Relaxed structures: P42/mnm Ti2N(210) on P41212 MgAs4(100)

5 cells of Ti2N(210) on 2 of MgAs4(100), with [1-20] along [010]; the film is strained by +4.8% and −2.1% in the plane and −0.7% along its normal. The learned potential PET-MAD placed the film on the substrate, for up to three pairs of terminations. DFT then relaxed up to 6 Å on each side of the interface, with the rest of the substrate held and the rest of the film rigid, and the same atoms of each slab alone.

The interface (144 As, 36 Mg, 60 N and 120 Ti atoms), relaxed in r2SCAN+rVV10:
360
Lattice="10.801 0 0 0 15.8457 0 0 0 50.4" pbc="T T F"
As 3.163 13.802 6.751
As 8.564 13.802 6.751
Mg 1.707 11.593 6.955
Mg 7.108 11.593 6.955
As 2.862 9.39 7.471
As 8.262 9.39 7.471
As 0.354 0.22 7.994
As 5.755 0.22 7.994
As 4.816 12.487 7.955
As 10.216 12.487 7.955
As 2.418 14.98 8.757
As 7.819 14.98 8.757
Mg 1.173 8.073 9.015
Mg 6.573 8.073 9.015
As 5.264 2.165 9.123
As 10.665 2.165 9.123
As 3.48 10.894 9.296
As 8.881 10.894 9.296
As 4.889 5.956 9.436
As 10.289 5.956 9.436
As 0.485 13.808 9.736
As 5.886 13.808 9.736
As 1.848 3.292 9.978
As 7.248 3.292 9.978
As 0.074 10.016 10.373
As 5.475 10.016 10.373
As 3.167 7.163 10.645
As 8.568 7.163 10.645
Mg 4.325 0.043 10.727
Mg 9.725 0.043 10.727
As 0.377 4.742 11.339
As 5.778 4.742 11.339
Mg 1.678 11.896 11.363
Mg 7.079 11.896 11.363
As 2.805 1.98 11.781
As 8.206 1.98 11.781
As 4.465 8.673 12.089
As 9.866 8.673 12.089
As 3.265 13.885 12.234
As 8.665 13.885 12.234
As 2.162 5.942 12.477
As 7.563 5.942 12.477
As 0.946 0.746 12.714
As 6.346 0.746 12.714
As 2.577 9.904 12.891
As 7.977 9.904 12.891
As 5.04 12.63 13.299
As 10.44 12.63 13.299
Mg 3.766 3.961 13.419
Mg 9.167 3.961 13.419
Mg 1.066 7.923 13.987
Mg 6.467 7.923 13.987
As 2.34 15.1 14.108
As 7.74 15.1 14.108
As 5.277 1.98 14.515
As 10.677 1.98 14.515
As 3.646 11.138 14.693
As 9.047 11.138 14.693
As 4.862 5.942 14.93
As 10.263 5.942 14.93
As 0.538 13.865 15.177
As 5.939 13.865 15.177
As 1.754 3.215 15.414
As 7.155 3.215 15.414
As 0.124 9.903 15.592
As 5.524 9.903 15.592
As 3.061 7.177 15.999
As 8.461 7.177 15.999
Mg 4.334 0 16.12
Mg 9.735 0 16.12
Mg 1.634 11.884 16.688
Mg 7.035 11.884 16.688
As 0.361 4.708 16.808
As 5.761 4.708 16.808
As 2.824 1.981 17.215
As 8.224 1.981 17.215
As 4.455 8.669 17.393
As 9.855 8.669 17.393
As 3.238 13.865 17.63
As 8.639 13.865 17.63
As 2.162 5.942 17.877
As 7.563 5.942 17.877
As 0.946 0.746 18.114
As 6.346 0.746 18.114
As 2.577 9.904 18.292
As 7.977 9.904 18.292
As 5.04 12.63 18.7
As 10.44 12.63 18.7
Mg 3.766 3.961 18.82
Mg 9.167 3.961 18.82
Mg 1.066 7.923 19.388
Mg 6.467 7.923 19.388
As 2.34 15.1 19.508
As 7.74 15.1 19.508
As 5.277 1.98 19.916
As 10.677 1.98 19.916
As 3.646 11.138 20.093
As 9.047 11.138 20.093
As 4.862 5.942 20.33
As 10.263 5.942 20.33
As 0.538 13.865 20.578
As 5.939 13.865 20.578
As 1.754 3.215 20.814
As 7.155 3.215 20.814
As 0.124 9.903 20.992
As 5.524 9.903 20.992
As 3.061 7.177 21.4
As 8.461 7.177 21.4
Mg 4.334 0 21.52
Mg 9.735 0 21.52
Mg 1.634 11.884 22.088
Mg 7.035 11.884 22.088
As 0.361 4.708 22.208
As 5.761 4.708 22.208
As 2.824 1.981 22.616
As 8.224 1.981 22.616
As 4.455 8.669 22.794
As 9.855 8.669 22.794
As 3.238 13.865 23.031
As 8.639 13.865 23.031
As 2.162 5.942 23.278
As 7.563 5.942 23.278
As 0.946 0.746 23.515
As 6.346 0.746 23.515
As 2.577 9.904 23.692
As 7.977 9.904 23.692
As 5.04 12.63 24.1
As 10.44 12.63 24.1
Mg 3.766 3.961 24.22
Mg 9.167 3.961 24.22
Mg 1.066 7.923 24.788
Mg 6.467 7.923 24.788
As 2.34 15.1 24.909
As 7.74 15.1 24.909
As 5.277 1.98 25.316
As 10.677 1.98 25.316
As 3.646 11.138 25.494
As 9.047 11.138 25.494
As 10.21 5.954 25.695
As 4.843 5.929 25.8
As 1.839 3.399 26.001
As 0.555 13.848 25.981
As 5.944 13.809 25.98
As 7.11 3.268 26.249
As 0.085 9.82 26.417
As 2.864 7.07 26.611
As 5.276 9.743 26.628
Mg 4.297 15.752 26.726
Mg 9.659 15.724 26.837
As 8.473 7.19 26.873
As 1.076 5.325 27.377
Mg 1.657 11.794 27.387
As 3.323 2.283 27.687
As 5.755 4.751 27.764
As 8.579 2.161 27.866
Mg 6.326 11.677 28.068
As 8.096 13.705 28.083
As 9.892 8.569 28.303
As 4.062 8.353 28.409
As 1.396 1.116 28.482
As 3.244 13.792 28.502
As 10.062 12.409 28.73
As 7.456 6.136 28.823
As 7.764 9.514 29.234
Mg 3.355 4.236 29.494
As 2.463 9.953 29.616
Mg 8.963 4.173 29.677
As 0.555 2.964 29.844
As 0.044 14.391 29.791
As 7.171 1.965 29.882
As 3.98 11.864 30.097
As 2.869 15.685 30.117
Mg 4.719 1.695 30.249
As 2.572 6.537 30.194
Mg 9.711 0.902 30.287
As 8.322 14.502 30.385
As 8.632 11.367 30.469
As 5.41 4.701 31.335
As 5.433 8.181 31.334
As 5.389 14.45 31.354
Ti 1.504 8.061 31.843
Ti 1.455 1.815 31.923
Ti 1.424 4.957 31.854
Ti 7.238 6.442 31.95
Ti 1.556 11.179 31.88
Ti 1.459 14.438 31.943
Ti 7.256 0.252 32.018
Ti 7.352 9.655 32.016
Ti 7.351 3.296 32.099
Ti 7.275 12.861 32.08
N 0.24 9.656 32.248
N 0.187 0.256 32.261
N 0.19 6.504 32.291
N 0.283 12.747 32.306
N 0.191 3.379 32.442
Ti 3.969 6.486 32.456
Ti 3.986 9.795 32.497
Ti 3.888 0.195 32.568
Ti 3.866 3.247 32.626
Ti 3.998 12.777 32.557
Ti 9.728 14.41 32.671
Ti 9.706 4.911 32.803
Ti 9.758 8.082 32.765
Ti 9.77 11.24 32.784
Ti 9.746 1.826 32.94
N 7.802 8.068 33.304
N 7.739 1.739 33.404
N 7.751 4.944 33.365
N 7.755 11.243 33.37
N 7.81 14.444 33.385
Ti 5.824 4.905 34.049
Ti 5.848 8.104 34.032
Ti 5.824 1.748 34.099
Ti 5.852 11.258 34.086
Ti 5.832 14.435 34.059
Ti 0.79 0.142 34.26
Ti 0.843 3.354 34.338
Ti 0.797 6.52 34.275
Ti 0.814 9.658 34.255
Ti 0.809 12.849 34.266
N 4.508 6.515 34.437
N 4.505 9.674 34.449
N 4.496 0.151 34.497
N 4.489 3.335 34.513
N 4.511 12.849 34.503
Ti 8.196 0.148 34.711
Ti 8.167 3.356 34.74
Ti 8.191 6.517 34.686
Ti 8.224 9.664 34.7
Ti 8.221 12.842 34.705
Ti 3.174 8.087 34.801
Ti 3.174 11.26 34.839
Ti 3.165 1.732 34.9
Ti 3.175 4.947 34.863
Ti 3.163 14.423 34.876
N 1.264 1.74 35.595
N 1.274 4.945 35.599
N 1.283 8.091 35.573
N 1.268 11.247 35.567
N 1.264 14.426 35.591
Ti 10.127 1.756 36.231
Ti 10.134 4.933 36.245
Ti 10.139 8.083 36.239
Ti 10.14 11.254 36.235
Ti 10.141 14.423 36.266
Ti 5.103 0.159 36.44
Ti 5.106 3.346 36.438
Ti 5.101 6.512 36.415
Ti 5.096 9.661 36.419
Ti 5.104 12.845 36.437
N 8.807 0.168 36.666
N 8.806 3.341 36.672
N 8.805 6.511 36.658
N 8.811 9.673 36.66
N 8.809 12.841 36.665
Ti 1.708 0.166 36.903
Ti 1.717 3.344 36.914
Ti 1.73 6.515 36.892
Ti 1.727 9.671 36.886
Ti 1.715 12.832 36.896
Ti 7.477 1.756 37.114
Ti 7.477 4.925 37.114
Ti 7.477 8.094 37.114
Ti 7.477 11.263 37.114
Ti 7.477 14.433 37.114
N 5.558 1.752 37.769
N 5.558 4.921 37.769
N 5.558 8.09 37.769
N 5.558 11.259 37.769
N 5.558 14.429 37.769
Ti 3.636 1.745 38.424
Ti 3.636 4.915 38.424
Ti 3.636 8.084 38.424
Ti 3.636 11.253 38.424
Ti 3.636 14.422 38.424
Ti 9.429 0.166 38.619
Ti 9.429 3.335 38.619
Ti 9.429 6.504 38.619
Ti 9.429 9.674 38.619
Ti 9.429 12.843 38.619
N 2.315 0.165 38.864
N 2.315 3.334 38.864
N 2.315 6.504 38.864
N 2.315 9.673 38.864
N 2.315 12.842 38.864
Ti 6.063 0.166 39.089
Ti 6.063 3.335 39.089
Ti 6.063 6.504 39.089
Ti 6.063 9.673 39.089
Ti 6.063 12.842 39.089
Ti 0.97 1.751 39.228
Ti 0.97 4.92 39.228
Ti 0.97 8.089 39.228
Ti 0.97 11.258 39.228
Ti 0.97 14.427 39.228
N 9.857 1.751 39.913
N 9.857 4.92 39.913
N 9.857 8.089 39.913
N 9.857 11.258 39.913
N 9.857 14.427 39.913
Ti 7.966 1.749 40.725
Ti 7.966 4.919 40.725
Ti 7.966 8.088 40.725
Ti 7.966 11.257 40.725
Ti 7.966 14.426 40.725
Ti 2.8 0.164 40.83
Ti 2.8 3.333 40.83
Ti 2.8 6.502 40.83
Ti 2.8 9.671 40.83
Ti 2.8 12.84 40.83
N 6.583 0.165 41.087
N 6.583 3.334 41.087
N 6.583 6.503 41.087
N 6.583 9.672 41.087
N 6.583 12.841 41.087
Ti 10.392 0.166 41.21
Ti 10.392 3.335 41.21
Ti 10.392 6.504 41.21
Ti 10.392 9.673 41.21
Ti 10.392 12.842 41.21
Ti 5.167 1.748 41.306
Ti 5.167 4.917 41.306
Ti 5.167 8.086 41.306
Ti 5.167 11.255 41.306
Ti 5.167 14.424 41.306
N 3.309 1.749 42.191
N 3.309 4.918 42.191
N 3.309 8.088 42.191
N 3.309 11.257 42.191
N 3.309 14.426 42.191
Ti 1.356 1.748 42.812
Ti 1.356 4.917 42.812
Ti 1.356 8.086 42.812
Ti 1.356 11.255 42.812
Ti 1.356 14.425 42.812
Ti 6.772 0.165 43.135
Ti 6.772 3.335 43.135
Ti 6.772 6.504 43.135
Ti 6.772 9.673 43.135
Ti 6.772 12.842 43.135
Ti 3.834 0.164 43.349
N 10.764 0.165 43.294
Ti 3.834 3.333 43.349
N 10.764 3.334 43.294
Ti 3.834 6.502 43.349
N 10.764 6.503 43.294
Ti 3.834 9.671 43.349
N 10.764 9.672 43.294
Ti 3.834 12.84 43.349
N 10.764 12.842 43.294
Ti 9.5 1.751 43.398
Ti 9.5 4.92 43.398
Ti 9.5 8.089 43.398
Ti 9.5 11.258 43.398
Ti 9.5 14.428 43.398
N 7.637 1.749 43.788
N 7.637 4.919 43.788
N 7.637 8.088 43.788
N 7.637 11.257 43.788
N 7.637 14.426 43.788

The strained slab of P42/mnm Ti2N(210) alone (60 N and 120 Ti atoms), relaxed in r2SCAN+rVV10:
180
Lattice="10.801 0 0 0 15.8457 0 0 0 25.6" pbc="T T F"
Ti 1.635 1.727 6.914
Ti 1.635 4.896 6.914
Ti 1.635 8.065 6.914
Ti 1.635 11.234 6.914
Ti 1.635 14.403 6.914
N 0.352 0.142 7.013
Ti 7.237 0.143 7.017
N 0.352 3.312 7.013
Ti 7.237 3.312 7.017
N 0.352 6.481 7.013
Ti 7.237 6.482 7.017
N 0.352 9.65 7.013
Ti 7.237 9.651 7.017
N 0.352 12.819 7.013
Ti 7.237 12.82 7.017
Ti 4.123 0.143 7.375
Ti 4.123 3.312 7.375
Ti 4.123 6.481 7.375
Ti 4.123 9.65 7.375
Ti 4.123 12.819 7.375
Ti 9.747 1.728 7.469
Ti 9.747 4.897 7.469
Ti 9.747 8.066 7.469
Ti 9.747 11.235 7.469
Ti 9.747 14.404 7.469
N 7.782 1.728 8.154
N 7.781 4.897 8.154
N 7.782 8.066 8.154
N 7.782 11.236 8.154
N 7.782 14.405 8.154
Ti 5.858 1.728 8.954
Ti 5.858 4.897 8.954
Ti 5.858 8.066 8.954
Ti 5.858 11.235 8.954
Ti 5.858 14.404 8.954
Ti 0.717 0.142 9.102
Ti 0.717 3.312 9.102
Ti 0.717 6.481 9.102
Ti 0.717 9.65 9.102
Ti 0.716 12.819 9.102
N 4.48 0.143 9.329
N 4.48 3.312 9.329
N 4.48 6.481 9.329
N 4.48 9.65 9.329
N 4.48 12.819 9.329
Ti 8.255 0.144 9.519
Ti 8.255 3.313 9.519
Ti 8.255 6.482 9.519
Ti 8.255 9.651 9.519
Ti 8.255 12.82 9.519
Ti 3.132 1.727 9.653
Ti 3.132 4.896 9.653
Ti 3.132 8.065 9.653
Ti 3.132 11.234 9.653
Ti 3.132 14.403 9.653
N 1.232 1.726 10.42
N 1.232 4.896 10.42
N 1.232 8.065 10.42
N 1.232 11.234 10.42
N 1.232 14.403 10.42
Ti 10.123 1.727 11.111
Ti 10.123 4.896 11.111
Ti 10.123 8.066 11.111
Ti 10.123 11.235 11.111
Ti 10.123 14.404 11.111
Ti 5.047 0.143 11.285
Ti 5.047 3.312 11.285
Ti 5.047 6.481 11.285
Ti 5.047 9.65 11.285
Ti 5.047 12.819 11.285
N 8.778 0.144 11.502
N 8.778 3.313 11.502
N 8.778 6.483 11.502
N 8.778 9.652 11.502
N 8.778 12.821 11.502
Ti 1.703 0.141 11.723
Ti 1.703 3.31 11.723
Ti 1.703 6.479 11.723
Ti 1.703 9.649 11.723
Ti 1.703 12.818 11.723
Ti 7.446 1.732 11.95
Ti 7.446 4.901 11.95
Ti 7.446 8.07 11.95
Ti 7.446 11.239 11.95
Ti 7.446 14.408 11.95
N 5.527 1.728 12.604
N 5.527 4.897 12.604
N 5.527 8.066 12.604
N 5.527 11.235 12.604
N 5.527 14.404 12.604
Ti 3.604 1.721 13.259
Ti 3.604 4.89 13.259
Ti 3.604 8.059 13.259
Ti 3.604 11.228 13.259
Ti 3.604 14.398 13.259
Ti 9.398 0.142 13.454
Ti 9.398 3.311 13.454
Ti 9.398 6.48 13.454
Ti 9.398 9.649 13.454
Ti 9.398 12.818 13.454
N 2.284 0.141 13.699
N 2.284 3.31 13.699
N 2.284 6.479 13.699
N 2.284 9.648 13.699
N 2.284 12.817 13.699
Ti 6.032 0.141 13.924
Ti 6.032 3.31 13.924
Ti 6.032 6.479 13.924
Ti 6.032 9.649 13.924
Ti 6.032 12.818 13.924
Ti 0.939 1.726 14.063
Ti 0.939 4.895 14.063
Ti 0.939 8.064 14.063
Ti 0.939 11.234 14.063
Ti 0.939 14.403 14.063
N 9.826 1.726 14.748
N 9.826 4.895 14.748
N 9.826 8.064 14.748
N 9.826 11.234 14.748
N 9.826 14.403 14.748
Ti 7.935 1.725 15.56
Ti 7.935 4.894 15.56
Ti 7.935 8.063 15.56
Ti 7.935 11.232 15.56
Ti 7.935 14.402 15.56
Ti 2.769 0.139 15.665
Ti 2.769 3.308 15.665
Ti 2.769 6.478 15.665
Ti 2.769 9.647 15.665
Ti 2.769 12.816 15.665
N 6.552 0.141 15.922
N 6.552 3.31 15.922
N 6.552 6.479 15.922
N 6.552 9.648 15.922
N 6.552 12.817 15.922
Ti 10.36 0.141 16.045
Ti 10.36 3.31 16.045
Ti 10.36 6.479 16.045
Ti 10.36 9.649 16.045
Ti 10.36 12.818 16.045
Ti 5.136 1.723 16.141
Ti 5.136 4.893 16.141
Ti 5.136 8.062 16.141
Ti 5.136 11.231 16.141
Ti 5.136 14.4 16.141
N 3.278 1.725 17.026
N 3.278 4.894 17.026
N 3.278 8.063 17.026
N 3.278 11.232 17.026
N 3.278 14.401 17.026
Ti 1.325 1.724 17.647
Ti 1.325 4.893 17.647
Ti 1.325 8.062 17.647
Ti 1.325 11.231 17.647
Ti 1.325 14.4 17.647
Ti 6.741 0.141 17.97
Ti 6.741 3.31 17.97
Ti 6.741 6.479 17.97
Ti 6.741 9.648 17.97
Ti 6.741 12.818 17.97
N 10.733 0.141 18.129
N 10.733 3.31 18.129
N 10.733 6.479 18.129
N 10.733 9.648 18.129
N 10.733 12.817 18.129
Ti 3.803 0.139 18.183
Ti 9.469 1.727 18.233
Ti 3.803 3.309 18.183
Ti 9.469 4.896 18.233
Ti 3.803 6.478 18.183
Ti 9.469 8.065 18.233
Ti 3.803 9.647 18.183
Ti 9.469 11.234 18.233
Ti 3.803 12.816 18.183
Ti 9.469 14.403 18.233
N 7.606 1.725 18.623
N 7.606 4.894 18.623
N 7.606 8.063 18.623
N 7.606 11.232 18.623
N 7.606 14.402 18.623

The interface (144 As, 36 Mg, 60 N and 120 Ti atoms), relaxed in r2SCAN+rVV10:
360
Lattice="10.801 0 0 0 15.8457 0 0 0 51.2" pbc="T T F"
As 2.732 2.511 6.621
As 8.133 2.511 6.621
Mg 4.222 0.405 6.699
Mg 9.622 0.405 6.699
As 3.221 13.855 7.109
As 8.621 13.855 7.109
As 1.204 1.001 7.658
As 6.605 1.001 7.658
As 4.999 12.583 8.189
As 10.4 12.583 8.189
Mg 3.665 3.809 8.723
Mg 9.066 3.809 8.723
As 2.402 15.122 9.013
As 7.803 15.122 9.013
As 5.34 1.953 9.499
As 10.741 1.953 9.499
As 3.64 11.221 9.674
As 9.041 11.221 9.674
As 4.871 5.984 9.79
As 10.271 5.984 9.79
As 0.599 13.863 10.012
As 5.999 13.863 10.012
As 1.708 3.222 10.459
As 7.108 3.222 10.459
As 0.035 9.971 10.455
As 5.436 9.971 10.455
As 3.026 7.196 10.836
As 8.427 7.196 10.836
Mg 4.367 15.784 10.987
Mg 9.768 15.784 10.987
Mg 1.687 11.908 11.536
Mg 7.087 11.908 11.536
As 0.295 4.761 11.716
As 5.695 4.761 11.716
As 2.847 1.95 12.156
As 8.248 1.95 12.156
As 4.453 8.678 12.242
As 9.853 8.678 12.242
As 3.256 13.863 12.517
As 8.657 13.863 12.517
As 2.162 5.942 12.749
As 7.563 5.942 12.749
As 0.946 0.746 12.986
As 6.346 0.746 12.986
As 2.577 9.904 13.164
As 7.977 9.904 13.164
As 5.04 12.63 13.572
As 10.44 12.63 13.572
Mg 3.766 3.961 13.692
Mg 9.167 3.961 13.692
Mg 1.066 7.923 14.26
Mg 6.467 7.923 14.26
As 2.34 15.1 14.38
As 7.74 15.1 14.38
As 5.277 1.98 14.788
As 10.677 1.98 14.788
As 3.646 11.138 14.965
As 9.047 11.138 14.965
As 4.862 5.942 15.202
As 10.263 5.942 15.202
As 0.538 13.865 15.45
As 5.939 13.865 15.45
As 1.754 3.215 15.686
As 7.155 3.215 15.686
As 0.124 9.903 15.864
As 5.524 9.903 15.864
As 3.061 7.177 16.272
As 8.461 7.177 16.272
Mg 4.334 0 16.392
Mg 9.735 0 16.392
Mg 1.634 11.884 16.96
Mg 7.035 11.884 16.96
As 0.361 4.708 17.08
As 5.761 4.708 17.08
As 2.824 1.981 17.488
As 8.224 1.981 17.488
As 4.455 8.669 17.666
As 9.855 8.669 17.666
As 3.238 13.865 17.902
As 8.639 13.865 17.902
As 2.162 5.942 18.15
As 7.563 5.942 18.15
As 0.946 0.746 18.387
As 6.346 0.746 18.387
As 2.577 9.904 18.564
As 7.977 9.904 18.564
As 5.04 12.63 18.972
As 10.44 12.63 18.972
Mg 3.766 3.961 19.092
Mg 9.167 3.961 19.092
Mg 1.066 7.923 19.66
Mg 6.467 7.923 19.66
As 2.34 15.1 19.781
As 7.74 15.1 19.781
As 5.277 1.98 20.188
As 10.677 1.98 20.188
As 3.646 11.138 20.366
As 9.047 11.138 20.366
As 4.862 5.942 20.603
As 10.263 5.942 20.603
As 0.538 13.865 20.85
As 5.939 13.865 20.85
As 1.754 3.215 21.087
As 7.155 3.215 21.087
As 0.124 9.903 21.265
As 5.524 9.903 21.265
As 3.061 7.177 21.672
As 8.461 7.177 21.672
Mg 4.334 0 21.793
Mg 9.735 0 21.793
Mg 1.634 11.884 22.36
Mg 7.035 11.884 22.36
As 0.361 4.708 22.481
As 5.761 4.708 22.481
As 2.824 1.981 22.888
As 8.224 1.981 22.888
As 4.455 8.669 23.066
As 9.855 8.669 23.066
As 3.238 13.865 23.303
As 8.639 13.865 23.303
As 2.162 5.942 23.55
As 7.563 5.942 23.55
As 0.946 0.746 23.787
As 6.346 0.746 23.787
As 2.577 9.904 23.965
As 7.977 9.904 23.965
As 5.04 12.63 24.373
As 10.44 12.63 24.373
Mg 3.766 3.961 24.493
Mg 9.167 3.961 24.493
Mg 1.066 7.923 25.061
Mg 6.467 7.923 25.061
As 2.34 15.1 25.181
As 7.74 15.1 25.181
As 5.277 1.98 25.589
As 10.677 1.98 25.589
As 3.646 11.138 25.766
As 9.047 11.138 25.766
As 5.006 5.834 26.036
As 10.374 5.905 26.012
As 0.497 13.904 26.288
As 5.862 13.942 26.259
As 1.758 3.146 26.553
As 7.196 3.065 26.612
As 5.444 9.83 26.642
As 0.154 9.989 26.639
As 8.407 7.037 26.873
As 3.134 6.957 27.072
Mg 4.311 0.137 27.331
Mg 9.755 0.141 27.267
Mg 7.001 11.842 27.312
Mg 1.816 11.982 27.614
As 0.356 4.605 27.936
As 5.857 4.615 27.976
As 9.63 8.703 28.165
As 4.363 8.618 28.44
As 2.631 2.005 28.544
As 8.015 1.767 28.588
As 2.439 5.531 28.944
As 7.795 5.842 28.872
As 3.28 13.912 28.864
As 6.456 0.055 29.015
As 2.358 9.818 28.983
As 7.824 10.066 29.054
Mg 1.019 7.624 29.213
As 0.6 1.057 29.455
Mg 6.488 7.832 29.972
As 9.033 13.785 30.134
As 9.472 11.284 30.392
As 2.001 15.233 30.424
As 4.774 13.431 30.831
As 5.252 0.437 31.14
Mg 1.161 10.593 31.125
As 4.812 10.803 31.061
As 5.355 5.845 31.328
Mg 7.118 12.131 31.298
As 0.382 13.61 31.333
As 10.785 7.94 31.48
As 7.441 2.793 32.018
As 7.349 9.05 32.258
Ti 3.446 15.393 32.641
Ti 3.53 2.68 32.732
Ti 3.482 9.137 32.72
Ti 3.467 5.866 32.845
Ti 3.517 12.267 32.826
Ti 9.181 1.188 32.933
Ti 9.266 10.575 32.94
Ti 9.159 13.816 32.898
N 2.233 1.17 33.048
N 2.226 4.29 32.998
Ti 9.185 4.333 32.999
N 2.174 10.662 33.04
N 2.345 7.473 33.089
Ti 9.123 7.478 33.072
N 2.26 13.834 33.189
Ti 5.96 14.019 33.307
Ti 6.037 1.178 33.365
Ti 6.022 4.404 33.354
Ti 5.961 7.34 33.389
Ti 5.852 10.635 33.441
Ti 0.904 2.738 33.483
Ti 0.852 5.912 33.469
Ti 0.876 15.427 33.484
Ti 0.873 9.074 33.616
Ti 0.854 12.235 33.571
N 9.681 12.238 34.133
N 9.707 15.414 34.103
N 9.765 2.736 34.15
N 9.72 5.896 34.211
N 9.721 9.039 34.286
Ti 7.823 2.747 34.939
Ti 7.756 12.28 34.852
Ti 7.803 15.428 34.918
Ti 7.805 5.864 35.013
Ti 7.76 9.079 34.979
Ti 2.724 1.175 35.073
Ti 2.7 4.297 35.076
Ti 2.719 7.48 35.085
Ti 2.735 10.654 35.084
Ti 2.715 13.832 35.127
N 6.444 4.308 35.339
N 6.446 7.47 35.344
N 6.426 13.851 35.275
N 6.458 1.177 35.35
N 6.42 10.669 35.353
Ti 10.204 1.15 35.502
Ti 10.218 4.308 35.526
Ti 10.146 10.671 35.548
Ti 10.153 13.838 35.513
Ti 10.192 7.464 35.581
Ti 5.097 12.283 35.645
Ti 5.109 2.742 35.654
Ti 5.099 5.896 35.693
Ti 5.09 9.039 35.711
Ti 5.115 15.437 35.654
N 3.205 2.734 36.397
N 3.188 5.889 36.404
N 3.2 9.077 36.413
N 3.203 12.24 36.413
N 3.208 15.43 36.399
Ti 1.283 2.728 37.093
Ti 1.287 5.892 37.107
Ti 1.283 9.082 37.092
Ti 1.272 12.252 37.083
Ti 1.278 15.415 37.078
Ti 7.03 1.156 37.286
Ti 7.016 4.308 37.294
Ti 7.026 7.5 37.288
Ti 7.026 10.661 37.276
Ti 7.027 13.832 37.252
N 10.744 1.152 37.488
N 10.748 4.316 37.504
N 10.754 7.49 37.519
N 10.745 10.663 37.498
N 10.738 13.833 37.488
Ti 3.66 1.152 37.718
Ti 3.66 4.312 37.721
Ti 3.651 7.483 37.73
Ti 3.654 10.669 37.728
Ti 3.661 13.831 37.724
Ti 9.412 2.74 37.948
Ti 9.412 5.91 37.948
Ti 9.412 9.079 37.948
Ti 9.412 12.248 37.948
Ti 9.412 15.417 37.948
N 7.492 2.736 38.602
N 7.492 5.906 38.602
N 7.492 9.075 38.602
N 7.492 12.244 38.602
N 7.492 15.413 38.602
Ti 5.57 2.73 39.257
Ti 5.57 5.899 39.257
Ti 5.57 9.068 39.257
Ti 5.57 12.237 39.257
Ti 5.57 15.406 39.257
Ti 0.563 1.151 39.453
Ti 0.563 4.32 39.453
Ti 0.563 7.489 39.453
Ti 0.563 10.658 39.453
Ti 0.563 13.827 39.453
N 4.25 1.15 39.698
N 4.25 4.319 39.698
N 4.25 7.488 39.698
N 4.25 10.657 39.698
N 4.25 13.826 39.698
Ti 7.998 1.15 39.923
Ti 7.998 4.319 39.923
Ti 7.998 7.488 39.923
Ti 7.998 10.657 39.923
Ti 7.998 13.827 39.923
Ti 2.905 2.735 40.062
Ti 2.905 5.904 40.062
Ti 2.905 9.073 40.062
Ti 2.905 12.242 40.062
Ti 2.905 15.411 40.062
N 0.991 2.735 40.747
N 0.991 5.904 40.747
N 0.991 9.073 40.747
N 0.991 12.242 40.747
N 0.991 15.411 40.747
Ti 9.901 2.734 41.558
Ti 9.901 5.903 41.558
Ti 9.901 9.072 41.558
Ti 9.901 12.241 41.558
Ti 9.901 15.41 41.558
Ti 4.735 1.148 41.664
Ti 4.735 4.317 41.664
Ti 4.735 7.486 41.664
Ti 4.735 10.655 41.664
Ti 4.735 13.825 41.664
N 8.518 1.149 41.921
N 8.518 4.318 41.921
N 8.518 7.488 41.921
N 8.518 10.657 41.921
N 8.518 13.826 41.921
Ti 1.525 1.15 42.044
Ti 1.525 4.319 42.044
Ti 1.525 7.488 42.044
Ti 1.525 10.657 42.044
Ti 1.525 13.826 42.044
Ti 7.102 2.732 42.14
Ti 7.102 5.901 42.14
Ti 7.102 9.07 42.14
Ti 7.102 12.24 42.14
Ti 7.102 15.409 42.14
N 5.244 2.734 43.025
N 5.244 5.903 43.025
N 5.244 9.072 43.025
N 5.244 12.241 43.025
N 5.244 15.41 43.025
Ti 3.291 2.733 43.646
Ti 3.291 5.902 43.646
Ti 3.291 9.071 43.646
Ti 3.291 12.24 43.646
Ti 3.291 15.409 43.646
Ti 8.707 1.15 43.969
Ti 8.707 4.319 43.969
Ti 8.707 7.488 43.969
Ti 8.707 10.657 43.969
Ti 8.707 13.826 43.969
N 1.898 1.149 44.128
N 1.898 4.319 44.128
N 1.898 7.488 44.128
N 1.898 10.657 44.128
N 1.898 13.826 44.128
Ti 5.768 1.148 44.182
Ti 0.634 2.735 44.232
Ti 5.768 4.317 44.182
Ti 0.634 5.904 44.232
Ti 5.768 7.486 44.182
Ti 0.634 9.074 44.232
Ti 5.768 10.656 44.182
Ti 0.634 12.243 44.232
Ti 5.768 13.825 44.182
Ti 0.634 15.412 44.232
N 9.572 2.734 44.621
N 9.572 5.903 44.621
N 9.572 9.072 44.621
N 9.572 12.241 44.621
N 9.572 15.41 44.621
